Relaxed point defects in In8Te12S3 (C2/c)

Each is one defect in a periodic cell, named by the atoms that it adds and removes. Nearby atoms may have rearranged, and its site needn't be the most stable one. Unless it was free, the lattice is the bulk crystal's, which may come from another functional.

In in place of one S atom (In33S11Te48, charge +3), loosely relaxed in r2SCAN+rVV10:
92
Lattice="-14.4234 0 -0.028 0 14.45 0 -6.9242 7.225 -14.2768" pbc="T T T"
Te -6.925 20.136 -14.162
Te -14.132 12.966 -14.142
S -17.795 14.519 -14.13
S -10.804 21.56 -14.115
Te -14.182 9.557 -13.952
Te -6.959 16.727 -13.943
In -8.832 13.149 -13.071
In -16.161 20.477 -13.065
In -19.211 12.784 -12.98
In -9.209 8.627 -12.869
Te -10.721 10.998 -12.939
In -11.679 15.773 -12.888
In -19.053 8.659 -12.82
Te -17.886 18.188 -12.835
In -12.608 19.402 -12.282
In -15.685 16.506 -12.204
Te -10.246 18.034 -12.176
Te -17.503 10.822 -12.096
Te -5.344 6.908 -10.789
Te -19.633 14.619 -10.8
Te -8.26 14.687 -10.798
Te -12.468 7.342 -10.742
Te -15.517 7.48 -10.74
Te -12.382 14.189 -10.718
Te -16.467 14.294 -10.694
S -14.257 18.034 -10.676
Te -9.307 6.978 -10.62
In -7.411 10.708 -10.075
Te -10.708 10.948 -9.438
Te -18.172 18.153 -9.326
In -12.721 16.491 -9.243
In -15.932 5.261 -9.091
In -4.764 8.551 -8.706
Te -17.67 10.922 -8.625
In -9.249 13.186 -8.639
Te -10.556 18.187 -8.544
In -9.495 8.677 -8.371
In -5.025 13.154 -8.379
In -16.739 15.958 -8.431
In -12.272 6.008 -8.245
Te -14.167 9.538 -7.546
Te -7.011 16.742 -7.49
S -17.581 7.089 -7.41
Te -14.258 12.985 -7.358
Te -7.054 5.643 -7.315
S -10.662 14.691 -7.296
Te -7.206 12.16 -7.036
Te -14.322 15.957 -6.955
Te -7.033 8.599 -6.933
Te -14.409 5.052 -6.807
S -10.82 7.371 -6.771
S -3.601 14.475 -6.85
In -16.216 8.632 -5.92
In -4.621 5.713 -5.815
In -11.88 13.061 -5.793
In -9.073 15.963 -5.796
Te -3.561 10.841 -5.579
In -5.114 16.162 -5.564
Te -10.862 3.702 -5.547
In -12.375 9.152 -5.484
Te -3.141 3.537 -4.956
Te -10.309 10.908 -5.026
In -15.688 12.416 -4.96
In -8.534 5.243 -4.908
Te -4.925 7.46 -3.67
S -14.238 10.849 -3.671
S -7.139 3.65 -3.61
Te -15.871 7.07 -3.605
Te -12.907 7.079 -3.619
Te -9.108 7.569 -3.568
Te -5.744 14.251 -3.58
Te -12.21 14.739 -3.604
Te -8.721 14.319 -3.548
Te -1.961 14.685 -3.538
In -5.763 5.22 -2.266
In -12.895 12.422 -2.265
Te -11.111 3.677 -2.218
Te -3.9 10.807 -2.227
Te -3.473 3.627 -1.64
In -9.256 1.775 -1.482
In -9.565 5.855 -1.451
In -2.003 8.945 -1.51
Te -10.624 10.855 -1.525
In -2.418 12.99 -1.393
In -5.24 1.396 -1.327
In -12.401 8.634 -1.335
Te -14.329 4.934 -0.42
Te -14.414 1.441 -0.265
S -3.461 7.206 -0.265
Te -7.129 12.311 -0.331
S -10.78 0.11 -0.226
Te -7.16 8.719 -0.184

In in place of one S atom (In33S11Te48, charge +5), relaxed in r2SCAN+rVV10:
92
Lattice="-14.4234 0 -0.028 0 14.45 0 -6.9242 7.225 -14.2768" pbc="T T T"
S -10.673 7.217 -14.078
Te -6.913 20.148 -14.133
Te -14.126 13.037 -14.025
Te -6.883 16.744 -14.04
Te -14.274 9.44 -13.939
In -17.906 14.159 -13.315
In -8.981 13.101 -13.162
In -11.683 16.005 -13.075
In -18.935 8.576 -12.938
Te -10.701 10.88 -12.92
In -16.105 20.3 -12.919
In -12.129 19.953 -12.787
In -8.541 9.179 -12.254
Te -17.784 17.988 -12.212
Te -17.587 10.909 -12.118
Te -10.172 18.117 -12.115
In -20.149 11.992 -12.025
In -15.291 16.553 -11.991
Te -19.443 6.945 -10.76
Te -15.859 14.127 -10.779
Te -11.914 14.246 -10.805
Te -5.645 14.552 -10.777
Te -9.227 6.997 -10.719
Te -12.593 7.426 -10.739
Te -15.57 7.472 -10.704
Te -8.943 14.584 -10.732
S -14.003 18.117 -10.653
S -7.237 10.642 -10.543
Te -18.09 18.092 -9.446
In -12.653 16.512 -9.296
In -5.521 9.186 -9.241
Te -17.75 10.873 -8.656
In -16.578 15.782 -8.66
Te -10.417 18.11 -8.674
In -16.205 5.672 -8.643
Te -10.969 10.85 -8.612
In -12.26 5.821 -8.455
In -9.373 8.606 -8.485
In -9.005 12.793 -8.53
In -5.031 13.181 -8.42
Te -14.296 9.41 -7.529
Te -6.941 16.764 -7.465
Te -6.978 5.718 -7.362
Te -14.273 12.989 -7.371
S -10.511 14.525 -7.361
S -17.787 7.186 -7.347
S -3.485 14.508 -6.961
Te -14.274 15.981 -7.025
S -10.716 7.13 -6.947
Te -7.038 8.677 -6.919
Te -14.301 4.906 -6.81
Te -7.016 12.272 -6.734
In -9.01 15.857 -5.852
In -16.278 8.519 -5.812
In -12.304 8.734 -5.804
In -11.949 13.203 -5.797
Te -10.782 3.604 -5.675
In -4.69 5.885 -5.636
Te -3.615 10.762 -5.634
In -4.986 16.119 -5.638
Te -10.474 10.857 -5.241
In -8.607 5.321 -5.128
In -15.859 12.452 -5.073
Te -3.217 3.649 -4.831
S -14.222 11.023 -3.659
Te -12.291 14.964 -3.71
Te -15.64 7.004 -3.571
Te -5.401 7.631 -3.621
Te -8.557 14.266 -3.597
Te -5.617 14.266 -3.597
Te -12.467 7.033 -3.544
Te -9.41 7.452 -3.454
Te -2.049 14.675 -3.534
S -7.364 3.934 -3.349
Te -10.596 10.999 -2.296
In -12.937 12.74 -2.289
Te -3.892 10.79 -2.167
In -5.606 5.369 -2.099
In -12.906 9.382 -2.099
Te -11.199 3.534 -1.989
In -9.037 5.182 -1.789
Te -3.471 3.565 -1.632
In -2.012 8.87 -1.575
In -9.34 1.529 -1.473
In -2.42 12.982 -1.355
In -5.28 1.343 -1.256
Te -14.234 5.11 -0.295
S -3.544 7.24 -0.339
Te -7.204 12.129 -0.338
Te -14.393 1.461 -0.233
Te -7.233 8.775 -0.224
S -10.751 14.265 -0.193

In in place of one S atom (In33S11Te48, charge -1), relaxed in r2SCAN+rVV10:
92
Lattice="-14.4234 0 -0.028 0 14.45 0 -6.9242 7.225 -14.2768" pbc="T T T"
Te -14.072 12.886 -14.112
Te -6.956 19.902 -14.132
S -10.675 7.231 -14.013
Te -14.182 9.568 -13.963
Te -7.016 16.928 -13.954
In -11.636 15.967 -13.187
In -18.963 8.58 -13.06
In -8.948 13.271 -13.132
In -16.112 20.414 -13.131
Te -17.74 18.065 -12.98
Te -10.611 10.961 -12.895
In -17.898 14.397 -12.795
In -12.242 19.91 -12.657
In -8.496 9.136 -12.32
Te -10.18 18.146 -12.348
Te -17.574 10.858 -12.212
In -15.356 16.702 -12.162
In -20.07 12.041 -12.048
Te -19.295 6.924 -10.838
Te -11.976 14.357 -10.837
S -14.031 18.218 -10.763
Te -9.141 6.984 -10.725
Te -15.695 7.422 -10.73
Te -12.74 7.466 -10.722
Te -15.632 14.323 -10.687
Te -8.885 14.677 -10.657
S -7.161 10.611 -10.616
Te -5.748 14.513 -10.608
In -12.696 16.62 -9.35
In -5.502 9.139 -9.29
Te -11.01 10.882 -9.288
Te -18.141 18.024 -9.35
In -16.301 5.513 -8.7
In -9.475 8.7 -8.578
Te -17.782 10.873 -8.619
In -9.144 12.768 -8.571
In -16.628 15.873 -8.56
Te -10.473 18.161 -8.596
In -12.243 5.904 -8.41
In -5.091 13.127 -8.287
Te -14.273 9.503 -7.547
Te -7.031 16.716 -7.494
S -17.783 7.205 -7.406
Te -7.098 5.672 -7.313
Te -14.288 12.999 -7.302
S -10.609 14.491 -7.337
S -10.758 7.288 -6.972
Te -7.101 8.642 -7.003
Te -14.243 16.003 -7.005
S -3.526 14.493 -6.903
Te -14.333 4.993 -6.833
Te -7.174 12.187 -6.738
In -16.254 8.502 -5.88
In -9.079 15.811 -5.85
In -11.901 13.046 -5.751
In -4.694 5.839 -5.749
In -12.282 8.964 -5.728
In -5.041 16.212 -5.653
Te -3.619 10.757 -5.572
Te -10.841 3.576 -5.474
Te -10.393 10.849 -4.982
Te -3.17 3.654 -4.947
In -8.527 5.153 -4.874
In -15.774 12.379 -4.946
Te -12.477 7.065 -3.687
S -7.129 3.559 -3.573
Te -15.622 6.997 -3.643
Te -5.417 7.49 -3.649
S -14.399 10.771 -3.623
Te -8.522 14.255 -3.579
Te -5.538 14.302 -3.603
Te -12.401 14.653 -3.565
Te -9.416 7.392 -3.519
Te -2.116 14.641 -3.507
Te -11.135 3.564 -2.395
Te -3.897 10.771 -2.267
In -12.925 12.271 -2.256
In -5.77 5.168 -2.221
In -1.75 9.069 -1.813
In -9.121 1.83 -1.677
Te -10.561 10.82 -1.703
Te -3.419 3.629 -1.596
In -2.488 12.97 -1.287
In -5.161 1.38 -1.248
In -9.988 5.88 -0.989
In -12.188 8.305 -0.963
S -3.381 7.337 -0.451
Te -7.1 12.328 -0.431
S -10.622 14.528 -0.366
Te -14.402 1.436 -0.297
Te -14.15 5.427 -0.265
Te -7.178 8.612 -0.287

In in place of one S atom (In33S11Te48, charge -3), loosely relaxed in r2SCAN+rVV10:
92
Lattice="-14.4234 0 -0.028 0 14.45 0 -6.9242 7.225 -14.2768" pbc="T T T"
Te -6.907 20.2 -14.172
S -10.669 7.231 -14.082
Te -14.193 12.947 -14.095
Te -7.009 16.806 -13.959
Te -14.251 9.501 -13.91
S -18.021 14.316 -13.925
In -11.725 15.877 -12.967
In -16.146 20.324 -13.008
In -18.967 8.649 -12.939
Te -10.811 10.976 -12.857
In -8.82 13.092 -12.942
Te -17.863 18.062 -12.767
In -12.129 19.963 -12.802
In -19.669 12.568 -12.61
Te -17.411 10.834 -12.28
In -8.466 9.33 -12.052
In -15.589 16.458 -12.06
Te -10.246 18.076 -12.15
Te -12.057 14.224 -10.763
Te -8.483 14.968 -10.768
Te -19.268 6.967 -10.74
Te -9.203 6.953 -10.696
Te -15.682 7.42 -10.712
Te -12.682 7.391 -10.742
In -7.067 11.333 -10.722
Te -16.291 14.192 -10.671
S -14.195 18.036 -10.742
Te -5.609 14.905 -10.646
In -5.56 9.386 -9.411
In -12.803 16.488 -9.391
Te -18.147 18.087 -9.327
Te -11.041 10.847 -9.218
In -8.778 12.587 -8.857
In -16.305 5.567 -8.648
Te -17.646 10.983 -8.585
Te -10.547 18.073 -8.625
In -9.475 8.674 -8.512
In -16.681 15.876 -8.503
In -12.26 5.889 -8.402
In -5.16 13.147 -8.419
Te -14.173 9.525 -7.558
S -10.377 14.306 -7.505
S -17.755 7.255 -7.372
Te -14.213 12.956 -7.354
Te -7.01 16.767 -7.445
Te -7.092 5.816 -7.264
Te -14.249 15.908 -6.993
S -10.781 7.226 -6.895
Te -7.084 8.766 -6.946
S -3.597 14.476 -6.898
Te -14.331 5.004 -6.804
Te -7.058 12.259 -6.567
In -16.206 8.589 -5.884
In -11.744 12.96 -5.915
In -9.052 15.713 -5.935
In -4.669 5.845 -5.76
In -12.256 8.962 -5.666
Te -3.538 10.867 -5.664
Te -10.821 3.522 -5.644
In -5.038 16.163 -5.631
Te -3.187 3.639 -4.967
Te -10.325 10.779 -4.951
In -15.683 12.413 -4.96
In -8.571 5.153 -4.917
S -14.286 10.832 -3.654
Te -12.138 14.608 -3.68
S -7.174 3.623 -3.556
Te -15.754 7.024 -3.569
Te -12.791 7.061 -3.606
Te -5.142 7.511 -3.586
Te -8.626 14.259 -3.554
Te -5.675 14.271 -3.596
Te -1.976 14.703 -3.554
Te -9.358 7.388 -3.467
In -12.892 12.344 -2.266
Te -11.159 3.538 -2.229
In -5.814 5.206 -2.225
Te -3.869 10.816 -2.191
In -9.264 1.675 -1.496
Te -3.559 3.633 -1.469
In -2.033 8.869 -1.5
Te -10.668 10.723 -1.477
In -2.417 13.027 -1.376
In -5.274 1.362 -1.269
In -9.756 5.716 -1.229
In -12.455 8.481 -1.187
Te -14.45 5.128 -0.634
Te -7.177 12.216 -0.374
Te -14.419 1.469 -0.239
S -3.464 7.207 -0.218
Te -7.238 8.671 -0.194
S -10.715 14.408 -0.249

In in place of one S atom (In33S11Te48, charge +2, atomic moments summing to 0.6 μB), relaxed in r2SCAN+rVV10:
92
Lattice="-14.4234 0 -0.028 0 14.45 0 -6.9242 7.225 -14.2768" pbc="T T T"
Te -6.967 20.137 -14.162
S -10.669 7.22 -14.107
Te -14.169 12.985 -14.106
S -17.822 14.558 -14.149
Te -14.221 9.509 -13.916
Te -6.973 16.732 -13.924
In -19.013 8.586 -13.096
In -19.329 12.946 -13.011
In -8.983 13.137 -13.042
In -16.104 20.429 -13.042
Te -10.764 10.924 -12.87
In -11.764 15.886 -12.915
Te -17.893 18.19 -12.811
In -12.125 19.946 -12.849
In -8.548 9.21 -12.28
In -15.713 16.496 -12.122
Te -10.257 18.066 -12.121
Te -17.83 10.838 -12.017
Te -5.405 7.132 -10.811
Te -9.348 7.002 -10.705
Te -15.564 7.419 -10.712
Te -12.492 7.398 -10.749
Te -16.412 14.222 -10.701
Te -12.217 14.227 -10.736
Te -8.448 14.618 -10.71
Te -5.483 14.585 -10.714
S -14.245 18.031 -10.724
In -6.374 10.428 -10.637
Te -10.895 10.881 -9.362
In -12.822 16.49 -9.282
Te -18.191 18.147 -9.302
In -15.812 5.058 -9.206
In -4.734 8.614 -8.567
In -9.159 12.861 -8.586
Te -10.564 18.112 -8.623
In -9.438 8.7 -8.481
In -16.791 15.879 -8.484
Te -17.599 10.959 -8.442
In -5.115 13.066 -8.356
In -12.255 5.944 -8.323
Te -14.191 9.506 -7.51
Te -7.016 16.719 -7.515
S -17.586 7.078 -7.381
S -10.61 14.526 -7.371
Te -7.078 5.688 -7.307
Te -14.282 12.967 -7.344
Te -14.36 15.931 -6.967
S -10.754 7.294 -6.874
Te -7.079 8.649 -6.902
S -3.646 14.443 -6.871
Te -14.405 5.056 -6.835
Te -7.184 12.159 -6.797
In -16.225 8.6 -5.866
In -9.08 15.852 -5.887
In -4.657 5.725 -5.806
In -11.884 13.017 -5.81
Te -10.847 3.618 -5.652
In -12.271 8.973 -5.608
In -5.117 16.153 -5.596
Te -3.552 10.846 -5.451
Te -3.177 3.55 -4.966
Te -10.361 10.853 -4.983
In -8.563 5.183 -4.926
In -15.661 12.442 -4.916
S -7.186 3.619 -3.565
Te -15.864 7.033 -3.569
Te -12.896 7.051 -3.606
Te -4.984 7.432 -3.63
Te -9.176 7.51 -3.578
S -14.294 10.856 -3.595
Te -8.716 14.302 -3.572
Te -5.765 14.259 -3.589
Te -12.205 14.715 -3.628
Te -1.997 14.72 -3.553
In -12.914 12.424 -2.251
Te -11.155 3.653 -2.17
In -5.794 5.185 -2.222
Te -3.916 10.793 -2.213
In -9.198 1.816 -1.57
Te -3.52 3.589 -1.555
In -2.009 8.926 -1.49
Te -10.641 10.858 -1.527
In -9.6 5.825 -1.429
In -12.437 8.671 -1.364
In -2.445 13.013 -1.424
In -5.275 1.351 -1.288
Te -14.47 1.383 -0.362
Te -14.441 4.964 -0.393
Te -7.175 12.199 -0.396
S -3.527 7.262 -0.254
S -10.664 14.478 -0.317
Te -7.24 8.735 -0.172

In in place of one S atom (In33S11Te48, charge +4, atomic moments summing to 0.6 μB), loosely relaxed in r2SCAN+rVV10:
92
Lattice="-14.4234 0 -0.028 0 14.45 0 -6.9242 7.225 -14.2768" pbc="T T T"
S -10.67 7.228 -14.056
Te -6.924 20.178 -14.103
Te -14.118 13.076 -14.022
Te -6.94 16.717 -14.018
Te -14.27 9.446 -13.941
In -17.854 14.199 -13.278
In -8.997 13.081 -13.134
In -11.69 16.02 -13.06
In -18.913 8.616 -12.97
In -16.152 20.219 -13.011
Te -10.711 10.862 -12.871
In -12.145 19.989 -12.734
Te -17.826 17.952 -12.594
In -8.545 9.167 -12.221
Te -17.562 10.931 -12.125
Te -10.185 18.138 -12.111
In -20.124 12.01 -12.032
In -15.402 16.622 -12.025
Te -19.269 6.961 -10.769
Te -15.82 14.171 -10.767
Te -11.917 14.27 -10.79
Te -5.631 14.557 -10.773
Te -9.084 6.953 -10.704
Te -15.73 7.381 -10.725
Te -12.775 7.445 -10.732
Te -8.948 14.588 -10.719
S -14.038 18.14 -10.688
S -7.192 10.64 -10.55
In -12.701 16.547 -9.32
Te -18.159 18.036 -9.348
In -5.49 9.18 -9.245
Te -10.993 10.836 -8.825
Te -10.453 18.127 -8.671
In -16.264 5.529 -8.642
Te -17.726 10.873 -8.648
In -16.611 15.821 -8.64
In -12.288 5.87 -8.46
In -9.391 8.619 -8.535
In -9.035 12.745 -8.54
In -5.024 13.171 -8.421
Te -14.262 9.414 -7.511
Te -6.94 16.755 -7.468
Te -6.977 5.72 -7.362
S -17.766 7.17 -7.35
Te -14.258 12.984 -7.353
S -10.518 14.49 -7.356
S -10.71 7.152 -6.962
Te -14.27 15.978 -7.022
Te -7.045 8.683 -6.949
S -3.473 14.469 -6.943
Te -14.303 4.91 -6.806
Te -7.026 12.257 -6.749
In -9.017 15.847 -5.877
In -16.252 8.487 -5.827
In -12.233 8.808 -5.796
In -11.918 13.137 -5.785
Te -10.792 3.604 -5.681
In -4.967 16.108 -5.658
In -4.684 5.878 -5.65
Te -3.589 10.743 -5.632
In -8.608 5.316 -5.132
In -15.843 12.442 -5.056
Te -10.404 10.861 -5.036
Te -3.222 3.646 -4.815
Te -12.26 14.93 -3.712
Te -15.629 6.998 -3.567
Te -12.447 7.047 -3.558
Te -5.392 7.625 -3.627
S -14.18 11.035 -3.639
Te -8.554 14.283 -3.6
Te -5.617 14.272 -3.594
Te -9.397 7.459 -3.463
Te -2.027 14.669 -3.52
S -7.37 3.948 -3.341
Te -3.882 10.794 -2.189
In -12.918 12.748 -2.23
In -5.598 5.377 -2.089
In -12.961 9.351 -2.065
Te -10.611 10.953 -2.114
Te -11.196 3.56 -2.013
In -9.034 5.21 -1.772
Te -3.477 3.564 -1.621
In -2.047 8.843 -1.568
In -9.32 1.573 -1.497
In -2.427 12.987 -1.333
In -5.273 1.339 -1.247
Te -7.142 12.162 -0.369
Te -14.259 5.08 -0.289
S -3.562 7.222 -0.314
Te -14.399 1.488 -0.22
Te -7.212 8.822 -0.219
S -10.746 14.319 -0.24

In in place of one S atom (In33S11Te48, charge -2, atomic moments summing to 0.5 μB), loosely relaxed in r2SCAN+rVV10:
92
Lattice="-14.4234 0 -0.028 0 14.45 0 -6.9242 7.225 -14.2768" pbc="T T T"
Te -6.923 20.18 -14.162
S -10.677 7.22 -14.084
Te -14.192 12.942 -14.096
S -17.981 14.352 -13.953
Te -14.249 9.497 -13.909
Te -7.012 16.771 -13.944
In -11.723 15.875 -12.975
In -16.138 20.328 -12.998
In -18.995 8.621 -12.929
Te -10.803 10.947 -12.867
In -8.849 13.065 -12.944
Te -17.864 18.07 -12.753
In -12.134 19.955 -12.804
In -19.603 12.692 -12.655
Te -17.498 10.836 -12.2
In -8.447 9.3 -12.073
In -15.585 16.465 -12.065
Te -10.25 18.069 -12.138
In -7.03 11.323 -10.751
Te -12.066 14.22 -10.763
Te -9.218 6.931 -10.712
Te -19.3 6.95 -10.728
Te -15.666 7.424 -10.707
Te -12.669 7.392 -10.745
Te -16.293 14.198 -10.675
Te -8.482 14.91 -10.738
Te -5.583 14.906 -10.658
S -14.189 18.038 -10.746
In -5.581 9.353 -9.377
In -12.799 16.494 -9.391
Te -10.9 10.862 -9.306
Te -18.141 18.092 -9.342
In -8.875 12.748 -8.762
In -16.297 5.569 -8.653
Te -17.646 10.953 -8.596
Te -10.547 18.085 -8.627
In -9.436 8.635 -8.519
In -5.095 13.143 -8.451
In -16.675 15.886 -8.5
In -12.272 5.894 -8.4
Te -14.192 9.503 -7.557
S -10.448 14.381 -7.455
Te -7.013 16.764 -7.455
S -17.755 7.249 -7.37
Te -14.219 12.96 -7.354
Te -7.08 5.77 -7.265
Te -14.248 15.913 -6.996
S -10.79 7.24 -6.907
Te -7.08 8.693 -6.931
S -3.591 14.477 -6.9
Te -14.335 4.986 -6.803
Te -7.059 12.284 -6.668
In -16.227 8.588 -5.886
In -11.785 12.975 -5.869
In -9.057 15.766 -5.902
In -4.658 5.831 -5.749
In -12.258 8.979 -5.672
Te -3.536 10.863 -5.665
Te -10.835 3.55 -5.647
In -5.046 16.161 -5.628
Te -3.176 3.624 -4.981
Te -10.318 10.799 -4.993
In -15.68 12.413 -4.956
In -8.574 5.156 -4.914
S -14.277 10.831 -3.656
S -7.183 3.619 -3.555
Te -15.747 7.035 -3.588
Te -12.77 7.068 -3.613
Te -5.16 7.503 -3.587
Te -8.65 14.267 -3.553
Te -5.693 14.273 -3.595
Te -12.161 14.623 -3.643
Te -1.984 14.697 -3.552
Te -9.351 7.405 -3.486
Te -11.162 3.55 -2.205
In -5.809 5.196 -2.224
Te -3.876 10.803 -2.184
In -12.897 12.341 -2.249
In -9.272 1.681 -1.487
Te -3.552 3.62 -1.483
In -2.03 8.867 -1.506
Te -10.664 10.737 -1.461
In -2.424 13.016 -1.38
In -5.273 1.357 -1.269
In -9.728 5.724 -1.26
In -12.45 8.508 -1.207
Te -14.43 5.088 -0.573
Te -7.18 12.209 -0.375
Te -14.417 1.43 -0.261
S -3.457 7.195 -0.217
Te -7.233 8.669 -0.194
S -10.713 14.413 -0.233

Te in place of one In atom (In31S12Te49, charge +1), loosely relaxed in r2SCAN+rVV10:
92
Lattice="-14.4234 0 -0.028 0 14.45 0 -6.9242 7.225 -14.2768" pbc="T T T"
Te -7.007 20.082 -14.167
Te -14.157 12.989 -14.09
S -10.677 7.118 -14.015
Te -14.202 9.431 -13.953
S -17.881 14.515 -14.014
Te -7.033 16.699 -13.931
Te -18.918 9.003 -13.068
In -16.188 20.446 -13.067
In -8.854 13.078 -13.006
In -11.715 15.829 -12.908
Te -17.917 18.166 -12.844
Te -10.614 10.843 -12.748
In -19.262 12.704 -12.741
In -12.22 19.92 -12.745
In -8.34 9.171 -12.217
In -15.648 16.579 -12.116
Te -10.291 18.065 -12.035
Te -17.144 11.046 -11.904
S -6.753 10.717 -10.99
Te -19.119 7.165 -10.935
Te -9.056 6.966 -10.7
Te -12.727 7.431 -10.746
Te -15.615 7.455 -10.714
Te -12.22 14.19 -10.731
Te -16.413 14.326 -10.683
Te -8.391 14.628 -10.704
Te -5.433 14.643 -10.71
S -14.268 18.104 -10.704
Te -10.897 10.843 -9.386
In -12.884 16.501 -9.378
Te -18.229 18.157 -9.363
In -5.561 9.314 -9.321
In -16.206 5.47 -8.759
Te -10.557 18.08 -8.762
In -9.093 12.788 -8.662
Te -17.704 10.902 -8.647
In -9.449 8.639 -8.532
In -16.75 15.979 -8.461
In -12.264 5.907 -8.412
In -5.061 13.133 -8.368
S -17.745 7.173 -7.475
Te -14.216 9.493 -7.549
Te -6.996 16.713 -7.493
S -10.59 14.45 -7.424
Te -7.04 5.697 -7.31
Te -14.299 12.988 -7.338
Te -7.046 8.68 -7
Te -14.317 15.949 -6.977
S -10.783 7.257 -6.927
S -3.582 14.474 -6.877
Te -14.324 4.99 -6.817
Te -7.134 12.18 -6.823
In -16.277 8.533 -5.961
In -9.079 15.762 -5.939
In -4.602 5.757 -5.828
In -11.897 13.038 -5.802
Te -10.826 3.561 -5.742
Te -3.633 10.738 -5.651
In -12.299 8.972 -5.643
In -5.079 16.133 -5.597
Te -3.163 3.559 -4.98
In -8.625 5.193 -4.995
Te -10.384 10.846 -5.018
In -15.793 12.332 -4.984
S -14.349 10.8 -3.657
S -7.147 3.665 -3.572
Te -15.811 7.019 -3.617
Te -12.846 7.047 -3.624
Te -5.037 7.406 -3.625
Te -9.283 7.465 -3.567
Te -5.708 14.251 -3.576
Te -12.228 14.692 -3.582
Te -8.699 14.345 -3.52
Te -2.112 14.585 -3.539
In -12.997 12.367 -2.293
In -5.67 5.186 -2.12
Te -4.012 10.709 -2.115
In -8.745 2.289 -2.003
Te -11.14 3.618 -1.958
Te -3.444 3.535 -1.461
In -2.04 8.877 -1.539
Te -10.697 10.823 -1.536
In -2.511 12.889 -1.365
In -9.659 5.882 -1.32
In -12.468 8.572 -1.278
In -5.175 1.282 -1.225
Te -0.24 1.247 -0.406
Te -14.283 4.986 -0.365
Te -7.226 12.22 -0.377
S -10.74 0.273 -0.183
S -3.47 7.178 -0.209
Te -7.203 8.727 -0.167

Te in place of one In atom (In31S12Te49, charge +3), relaxed in r2SCAN+rVV10:
92
Lattice="-14.4234 0 -0.028 0 14.45 0 -6.9242 7.225 -14.2768" pbc="T T T"
Te -14.139 12.877 -14.181
S -17.816 14.412 -14.13
Te -6.911 20.245 -14.111
S -10.662 7.095 -14.026
Te -14.216 9.478 -13.952
Te -6.922 16.613 -13.868
In -19.243 12.606 -13.015
In -16.082 20.371 -13.006
In -18.92 8.654 -12.92
In -8.877 13.061 -12.911
In -11.776 15.723 -12.873
In -12.16 19.781 -12.795
Te -10.684 10.828 -12.74
Te -17.873 18.135 -12.631
Te -17.387 10.812 -12.166
Te -10.231 17.916 -12.185
In -15.534 16.53 -12.144
In -8.386 9.252 -12.037
Te -19.483 14.647 -10.903
Te -9.181 6.912 -10.766
Te -12.554 7.331 -10.801
Te -15.521 7.489 -10.752
Te -12.584 14.101 -10.77
Te -19.468 7.063 -10.714
Te -16.469 14.283 -10.682
S -14.201 18.056 -10.73
S -7.146 10.872 -10.57
Te -8.278 14.595 -10.648
Te -11.104 10.774 -9.443
In -12.823 16.466 -9.389
Te -18.176 18.231 -9.44
In -5.638 9.36 -9.293
In -9.137 12.608 -8.854
In -16.263 5.687 -8.713
Te -10.509 18.012 -8.729
In -9.545 8.604 -8.614
In -12.278 5.786 -8.465
In -16.724 16.063 -8.471
Te -18.009 11.126 -8.402
Te -5.296 13.499 -8.177
Te -14.292 9.557 -7.566
S -10.576 14.402 -7.551
Te -6.905 16.315 -7.528
Te -6.966 5.693 -7.443
S -17.733 7.384 -7.43
Te -14.361 12.997 -7.394
S -10.821 7.2 -6.98
Te -7.207 8.599 -6.979
Te -14.335 15.961 -6.994
S -3.616 14.51 -6.87
Te -14.36 4.986 -6.838
Te -7.946 11.629 -6.424
In -9.113 15.636 -5.962
In -4.584 5.878 -5.86
In -11.964 13.155 -5.917
In -16.27 8.649 -5.835
In -12.271 8.933 -5.809
Te -10.731 3.516 -5.746
Te -3.614 10.882 -5.296
Te -3.149 3.589 -5.213
In -8.509 5.202 -5.12
In -5.546 16.737 -5.126
Te -10.347 10.982 -5.039
In -15.617 12.409 -4.907
Te -12.724 7.112 -3.661
S -13.995 10.911 -3.747
Te -12.221 14.721 -3.653
S -7.131 3.663 -3.617
Te -15.704 7.038 -3.602
Te -9.241 7.436 -3.644
Te -5.051 7.446 -3.619
Te -8.569 14.245 -3.558
Te -5.611 14.314 -3.633
Te -2.065 14.709 -3.594
Te -11.077 3.58 -2.291
In -5.593 5.157 -2.192
Te -3.751 10.749 -2.18
In -12.832 12.47 -2.15
In -9.265 1.661 -1.509
Te -3.444 3.471 -1.432
In -9.585 5.749 -1.448
In -1.97 8.746 -1.411
Te -10.644 10.82 -1.366
In -2.357 13.04 -1.376
In -12.381 8.607 -1.297
In -5.225 1.23 -1.187
Te -14.418 4.885 -0.416
Te -7.187 12.163 -0.403
Te -14.414 1.553 -0.185
S -3.478 7.109 -0.18
Te -7.21 8.634 -0.234
S -10.715 14.421 -0.229
